Relaxed structures: CsVCl6

In CsVCl6, one V atom in 4 was replaced by Ge, Mo or Sn. All runs used one cell of 32 atoms, in which the atoms and the lattice relaxed.

CsVCl6 (F-43m), relaxed in r2SCAN (our DFT code):
{"group": "F-43m", "cell": {"a": 10.182}, "sites": [["Cl", "24g", 0.0273, 0.25, 0.25], ["Cs", "4a", 0, 0, 0], ["V", "4c", 0.25, 0.25, 0.25]]}

Ge substituting for V in CsVCl6 (F-43m), 1 in 4, spin-polarized, relaxed in r2SCAN (our DFT code):
{"group": "P-43m", "cell": {"a": 10.18}, "sites": [["Cl", "6f", 0, 0, 0.2257], ["Cl", "6g", 0.2226, 0.5, 0.5], ["Cl", "12h", 0, 0.2774, 0.5], ["Cs", "4e", 0.2498, 0.2498, 0.7502], ["Ge", "1a", 0, 0, 0], ["V", "3c", 0, 0.5, 0.5]]}

Ge substituting for V in CsVCl6 (F-43m), 1 in 4, spin-polarized, relaxed in PBEsol (VASP):
{"group": "P-43m", "cell": {"a": 10.008}, "sites": [["Cl", "6f", 0, 0, 0.2295], ["Cl", "6g", 0.225, 0.5, 0.5], ["Cl", "12h", 0, 0.2748, 0.5], ["Cs", "4e", 0.2494, 0.2494, 0.7506], ["Ge", "1a", 0, 0, 0], ["V", "3c", 0, 0.5, 0.5]]}

Ge substituting for V in CsVCl6 (F-43m), 1 in 4, spin-polarized, relaxed in optPBE-vdW (VASP):
{"group": "P-43m", "cell": {"a": 10.071}, "sites": [["Cl", "6f", 0, 0, 0.2321], ["Cl", "6g", 0.2271, 0.5, 0.5], ["Cl", "12h", 0, 0.2727, 0.5], ["Cs", "4e", 0.2494, 0.2494, 0.7506], ["Ge", "1a", 0, 0, 0], ["V", "3c", 0, 0.5, 0.5]]}

Mo substituting for V in CsVCl6 (F-43m), 1 in 4, spin-polarized, relaxed in r2SCAN (our DFT code):
{"group": "P-43m", "cell": {"a": 10.185}, "sites": [["Cl", "6f", 0, 0, 0.2288], ["Cl", "6g", 0.2229, 0.5, 0.5], ["Cl", "12h", 0, 0.2769, 0.5], ["Cs", "4e", 0.2535, 0.2535, 0.7465], ["Mo", "1a", 0, 0, 0], ["V", "3c", 0, 0.5, 0.5]]}

Mo substituting for V in CsVCl6 (F-43m), 1 in 4, spin-polarized, relaxed in PBEsol (VASP):
{"group": "P-43m", "cell": {"a": 10.019}, "sites": [["Cl", "6f", 0, 0, 0.2308], ["Cl", "6g", 0.2254, 0.5, 0.5], ["Cl", "12h", 0, 0.2745, 0.5], ["Cs", "4e", 0.2549, 0.2549, 0.7451], ["Mo", "1a", 0, 0, 0], ["V", "3c", 0, 0.5, 0.5]]}

Mo substituting for V in CsVCl6 (F-43m), 1 in 4, spin-polarized, relaxed in optPBE-vdW (VASP):
{"group": "P-43m", "cell": {"a": 10.083}, "sites": [["Cl", "6f", 0, 0, 0.2328], ["Cl", "6g", 0.2273, 0.5, 0.5], ["Cl", "12h", 0, 0.2723, 0.5], ["Cs", "4e", 0.2534, 0.2534, 0.7466], ["Mo", "1a", 0, 0, 0], ["V", "3c", 0, 0.5, 0.5]]}

Sn substituting for V in CsVCl6 (F-43m), 1 in 4, spin-polarized, relaxed in r2SCAN (our DFT code):
{"group": "P-43m", "cell": {"a": 10.198}, "sites": [["Cl", "6f", 0, 0, 0.2401], ["Cl", "6g", 0.2221, 0.5, 0.5], ["Cl", "12h", 0, 0.2778, 0.5], ["Cs", "4e", 0.2494, 0.2494, 0.7506], ["Sn", "1a", 0, 0, 0], ["V", "3c", 0, 0.5, 0.5]]}

Sn substituting for V in CsVCl6 (F-43m), 1 in 4, spin-polarized, relaxed in PBEsol (VASP):
{"group": "P-43m", "cell": {"a": 10.037}, "sites": [["Cl", "6f", 0, 0, 0.2438], ["Cl", "6g", 0.2244, 0.5, 0.5], ["Cl", "12h", 0, 0.2755, 0.5], ["Cs", "4e", 0.2493, 0.2493, 0.7507], ["Sn", "1a", 0, 0, 0], ["V", "3c", 0, 0.5, 0.5]]}

Sn substituting for V in CsVCl6 (F-43m), 1 in 4, spin-polarized, relaxed in optPBE-vdW (VASP):
{"group": "P-43m", "cell": {"a": 10.107}, "sites": [["Cl", "6f", 0, 0, 0.2458], ["Cl", "6g", 0.2265, 0.5, 0.5], ["Cl", "12h", 0, 0.2737, 0.5], ["Cs", "4e", 0.25, 0.25, 0.75], ["Sn", "1a", 0, 0, 0], ["V", "3c", 0, 0.5, 0.5]]}
